Relaxed point defects in MgSiAl6As8 (P-42m)

Each is one defect in a periodic cell, named by the atoms that it adds and removes. Nearby atoms may have rearranged, and its site needn't be the most stable one. Unless it was free, the lattice is the bulk crystal's, which may come from another functional.

Al in place of one Si atom (Al145As192Mg24Si23, charge -1), relaxed in r2SCAN:
384
Lattice="11.446 11.446 0 -11.446 11.446 0 0 0 33.7053" pbc="T T T"
Mg -0.001 0 0.02
Si 2.857 2.858 0.009
Mg -5.724 5.723 0.001
Mg 5.722 5.723 0.005
Si -2.863 8.584 0.002
Si 2.86 8.585 0.008
Si 8.587 8.589 0.01
Mg -0.001 11.446 0.005
Si -2.862 14.307 0.008
Si 2.861 14.309 0.002
As 1.53 1.532 1.417
As -1.535 4.219 1.375
As 4.196 4.197 1.41
As 1.526 7.247 1.411
As 7.248 7.25 1.41
As -4.196 7.252 1.412
As -7.228 9.913 1.375
As -1.529 9.918 1.413
As 4.198 9.919 1.411
As 9.913 9.915 1.417
As -4.2 12.974 1.411
As 1.528 12.975 1.413
As 7.226 12.98 1.375
As -1.528 15.645 1.411
As 4.194 15.642 1.412
As 1.533 18.674 1.375
Al -0.042 2.862 2.786
Al -2.861 5.719 2.798
Al 2.856 5.715 2.81
Al -5.729 8.586 2.798
Al -0.003 8.58 2.805
Al 5.731 8.59 2.81
Al -8.586 11.406 2.786
Al -2.867 11.444 2.805
Al 2.866 11.448 2.805
Al 8.583 11.488 2.786
Al -5.732 14.303 2.81
Al 0.001 14.313 2.805
Al 5.727 14.307 2.798
Al -2.858 17.178 2.81
Al 2.859 17.174 2.798
Al 0.04 20.031 2.786
As -1.349 1.348 4.136
As -10.1 10.1 4.136
As -4.399 4.398 4.19
As 1.312 4.389 4.179
As -7.05 7.049 4.19
As -1.323 7.041 4.19
As 4.405 7.041 4.187
As -4.406 10.124 4.19
As 1.321 10.124 4.188
As 7.057 10.134 4.179
As -7.059 12.759 4.179
As -1.323 12.769 4.188
As 4.405 12.769 4.19
As -4.406 15.852 4.187
As 1.321 15.852 4.191
As -1.314 18.504 4.179
Mg -2.847 2.846 5.525
Mg -8.602 8.602 5.525
Mg -2.866 8.581 5.544
Mg 2.864 8.581 5.545
Mg -2.866 14.311 5.545
Mg 2.865 14.312 5.544
Al -0.002 0.001 5.642
Mg 2.844 2.846 5.562
Si -5.724 5.724 5.618
Si -0.001 5.71 5.628
Si 5.722 5.723 5.64
Mg 8.6 8.601 5.562
Si -5.738 11.447 5.628
Si -0.001 11.446 5.629
Si 5.735 11.446 5.628
Si -0.001 17.183 5.628
As -1.36 4.346 7.006
As 4.353 4.354 6.994
As -4.362 7.085 7.001
As 1.365 7.085 6.996
As 7.091 7.093 6.994
As -7.102 10.088 7.006
As -1.368 10.08 6.999
As 4.361 10.08 6.996
As -4.363 12.812 6.996
As 1.366 12.813 6.999
As 7.1 12.805 7.006
As -1.367 15.808 6.996
As 4.36 15.808 7.002
As 1.358 18.547 7.006
As 1.4 1.401 7.062
As 10.044 10.046 7.062
Al 0.033 2.863 8.416
Al -2.856 5.716 8.394
Al 2.86 5.718 8.402
Al -5.731 8.592 8.394
Al 0.001 8.58 8.397
Al 5.727 8.585 8.402
Al -2.867 11.448 8.397
Al 2.866 11.445 8.397
Al 8.582 11.412 8.416
Al -8.584 11.481 8.416
Al -5.729 14.307 8.402
Al -0.002 14.313 8.397
Al 5.729 14.302 8.394
Al -2.862 17.175 8.402
Al 2.854 17.177 8.394
Al -0.035 20.03 8.416
As -1.462 1.462 9.809
As -4.263 4.262 9.81
As 1.462 4.284 9.837
As -7.185 7.184 9.81
As -1.46 7.182 9.812
As 4.262 7.183 9.809
As -9.986 9.985 9.809
As -4.265 9.987 9.812
As 1.46 9.985 9.807
As 7.161 9.984 9.837
As -7.163 12.909 9.837
As -1.462 12.907 9.807
As 4.263 12.906 9.812
As -4.264 15.71 9.809
As 1.459 15.71 9.812
As -1.463 18.609 9.837
Al -0.001 0 11.171
Al -2.857 2.857 11.246
Al -5.724 5.723 11.176
Al 0.002 5.732 11.194
Al 5.722 5.723 11.182
Al -8.591 8.59 11.246
Al -2.861 8.586 11.247
Al 2.862 8.584 11.25
Al -5.715 11.449 11.194
Al -0.001 11.446 11.177
Al 5.714 11.444 11.194
Al -2.863 14.309 11.25
Al 2.86 14.307 11.247
Al -0.003 17.161 11.194
Al 2.865 2.866 11.256
Al 8.58 8.581 11.256
As 1.418 1.419 12.627
As -1.424 4.306 12.63
As 4.307 4.307 12.634
As -4.304 7.143 12.626
As 7.138 7.139 12.634
As 1.42 7.15 12.637
As -7.141 10.023 12.63
As -1.418 10.028 12.628
As 4.295 10.026 12.637
As 10.027 10.028 12.627
As -4.296 12.867 12.637
As 1.417 12.864 12.628
As 7.139 12.869 12.63
As -1.421 15.742 12.637
As 4.303 15.75 12.626
As 1.422 18.586 12.63
Al 0 2.862 14.03
Al -2.863 5.724 14.034
Al 2.862 5.725 14.036
Al -5.723 8.583 14.034
Al 0 8.59 14.038
Al 5.721 8.584 14.036
Al -8.585 11.447 14.03
Al -2.857 11.447 14.037
Al 2.856 11.445 14.038
Al 8.584 11.446 14.03
Al -5.722 14.309 14.036
Al -0.001 14.303 14.037
Al 5.722 14.309 14.034
Al -2.863 17.168 14.036
Al 2.862 17.169 14.034
Al -0.001 20.031 14.03
As -1.432 1.432 15.442
As -4.292 4.292 15.447
As 1.431 4.291 15.445
As -7.155 7.154 15.447
As -1.433 7.157 15.446
As 4.291 7.155 15.449
As -10.015 10.014 15.443
As -4.29 10.014 15.445
As 7.155 10.014 15.444
As -7.156 12.878 15.445
As 4.289 12.878 15.446
As -4.292 15.737 15.449
As 1.432 15.735 15.446
As -1.432 18.602 15.445
As 1.428 10.017 15.453
As -1.429 12.875 15.453
Al -0.001 0 16.849
Al -2.861 2.86 16.848
Al 2.861 2.862 16.85
Al -8.586 8.586 16.848
Al 8.584 8.585 16.85
Al -5.723 5.723 16.853
Al -0.001 5.722 16.85
Al 5.722 5.723 16.854
Al -2.862 8.584 16.852
Al 2.861 8.585 16.852
Al -5.724 11.446 16.85
Al 0 11.446 16.861
Al 5.723 11.446 16.85
Al -2.862 14.308 16.852
Al 2.862 14.308 16.852
Al 0 17.17 16.85
As 1.432 1.433 18.26
As -1.433 4.289 18.261
As 4.289 4.29 18.262
As -4.291 7.156 18.264
As 1.432 7.156 18.262
As 7.156 7.157 18.262
As -7.157 10.013 18.261
As -1.435 10.012 18.266
As 4.29 10.014 18.262
As 10.013 10.014 18.261
As -4.291 12.878 18.262
As 1.434 12.881 18.266
As 7.156 12.879 18.261
As -1.432 15.737 18.262
As 4.29 15.736 18.264
As 1.433 18.603 18.261
Al 0 2.861 19.668
Al -2.862 5.722 19.669
Al 2.86 5.722 19.668
Al -5.725 8.585 19.669
Al -0.001 8.583 19.67
Al 5.723 8.585 19.668
Al -8.586 11.446 19.668
Al -2.864 11.446 19.67
Al 2.863 11.446 19.67
Al 8.585 11.446 19.668
Al -5.724 14.307 19.668
Al 0 14.309 19.67
Al 5.724 14.307 19.669
Al -2.861 17.17 19.668
Al 2.861 17.17 19.669
Al -0.001 20.031 19.668
As -1.42 1.42 21.078
As -4.304 4.303 21.079
As 1.419 4.303 21.078
As -7.143 7.143 21.079
As -1.421 7.142 21.079
As 4.303 7.143 21.076
As -10.027 10.026 21.078
As -4.305 10.026 21.08
As 1.419 10.026 21.078
As 7.143 10.027 21.078
As -7.144 12.866 21.078
As -1.42 12.866 21.078
As 4.304 12.867 21.079
As -4.304 15.75 21.076
As 1.42 15.75 21.08
As -1.42 18.59 21.078
Al 0 0 22.52
Al -2.862 2.861 22.453
Al 2.861 2.861 22.453
Al -5.723 5.723 22.521
Al 0 5.722 22.52
Al 5.723 5.723 22.518
Al -8.585 8.585 22.453
Al -2.862 8.584 22.454
Al 2.862 8.584 22.451
Al 8.584 8.585 22.453
Al -5.725 11.446 22.52
Al 0 11.446 22.52
Al 5.724 11.446 22.52
Al -2.862 14.308 22.451
Al 2.861 14.308 22.454
Al -0.001 17.17 22.52
As 1.459 1.46 23.894
As -1.46 4.263 23.895
As 4.263 4.264 23.893
As -4.264 7.183 23.896
As 1.46 7.182 23.893
As 7.182 7.183 23.893
As -7.184 9.987 23.895
As -1.46 9.987 23.895
As 4.264 9.985 23.893
As 9.986 9.987 23.894
As -4.265 12.907 23.893
As 1.459 12.906 23.895
As 7.183 12.905 23.895
As -1.461 15.71 23.893
As 4.263 15.71 23.896
As 1.459 18.63 23.895
Al 0 2.861 25.305
Al -2.861 5.723 25.303
Al 2.861 5.722 25.303
Al -5.724 8.586 25.303
Al 0 8.583 25.302
Al 5.723 8.585 25.303
Al -8.586 11.446 25.305
Al -2.864 11.447 25.302
Al 2.863 11.445 25.302
Al 8.585 11.446 25.305
Al -5.724 14.308 25.303
Al -0.001 14.309 25.302
Al 5.723 14.307 25.303
Al -2.862 17.17 25.303
Al 2.86 17.17 25.303
Al -0.001 20.032 25.304
As -1.365 1.364 26.705
As -4.358 4.357 26.702
As 1.365 4.358 26.704
As -7.089 7.089 26.702
As -1.364 7.087 26.703
As 4.358 7.088 26.702
As -10.082 10.082 26.705
As -4.359 10.083 26.703
As 1.365 10.08 26.7
As 7.088 10.081 26.704
As -7.089 12.812 26.704
As -1.366 12.812 26.7
As 4.358 12.809 26.703
As -4.359 15.804 26.702
As 1.362 15.805 26.703
As -1.366 18.535 26.704
Si -0.001 0 28.081
Si -5.724 5.723 28.074
Si 0 5.723 28.079
Si 5.723 5.723 28.077
Si -5.724 11.447 28.08
Si -0.001 11.446 28.072
Si 5.723 11.445 28.079
Si -0.002 17.17 28.079
Mg -2.862 2.862 28.162
Mg 2.86 2.861 28.163
Mg -8.585 8.585 28.162
Mg -2.861 8.586 28.157
Mg 2.861 8.585 28.16
Mg 8.585 8.586 28.163
Mg -2.862 14.308 28.16
Mg 2.86 14.307 28.157
As 1.321 1.322 29.519
As -1.322 4.401 29.516
As 4.401 4.402 29.514
As -4.401 7.046 29.508
As 1.322 7.047 29.516
As 7.044 7.045 29.514
As -7.046 10.125 29.516
As -1.321 10.126 29.51
As 4.398 10.124 29.516
As 10.123 10.125 29.519
As -4.4 12.769 29.516
As 1.32 12.767 29.51
As 7.045 12.768 29.516
As -1.323 15.845 29.516
As 4.399 15.847 29.508
As 1.321 18.492 29.516
Al -0.002 2.861 30.909
Al -2.863 5.726 30.9
Al 2.862 5.723 30.905
Al -5.721 8.584 30.9
Al -0.001 8.589 30.902
Al 5.722 8.584 30.905
Al -8.586 11.445 30.909
Al -2.858 11.446 30.902
Al 2.856 11.447 30.902
Al 8.584 11.447 30.909
Al -5.724 14.309 30.905
Al 0 14.303 30.902
Al 5.719 14.309 30.9
Al -2.863 17.169 30.905
Al 2.862 17.166 30.9
Al 0 20.031 30.909
As -1.53 1.529 32.295
As -4.201 4.201 32.279
As 1.534 4.193 32.29
As -7.247 7.246 32.28
As -1.532 7.259 32.285
As 4.192 7.254 32.295
As -9.919 9.918 32.296
As -4.188 9.916 32.285
As 1.528 9.917 32.294
As 7.253 9.911 32.29
As -7.254 12.981 32.29
As -1.53 12.975 32.294
As 4.187 12.977 32.284
As -4.193 15.639 32.295
As 1.53 15.634 32.285
As -1.536 18.7 32.29
Si -2.872 2.871 33.696
Mg 0.003 5.732 33.689
Si -8.577 8.576 33.696
Mg -5.715 11.45 33.689
Mg 5.714 11.443 33.689
Mg -0.004 17.161 33.689
